Relaxed crystal structures

CdMn2O4 (Fddd), relaxed in r2SCAN+U:
{"group": "Fddd", "origin": 2, "cell": {"a": 8.199, "b": 8.31, "c": 9.865}, "sites": [["Cd", "8a", 0.125, 0.125, 0.125], ["Mn", "16d", 0.5, 0.5, 0.5], ["O", "32h", -0.0159, 0.2675, 0.9844]]}
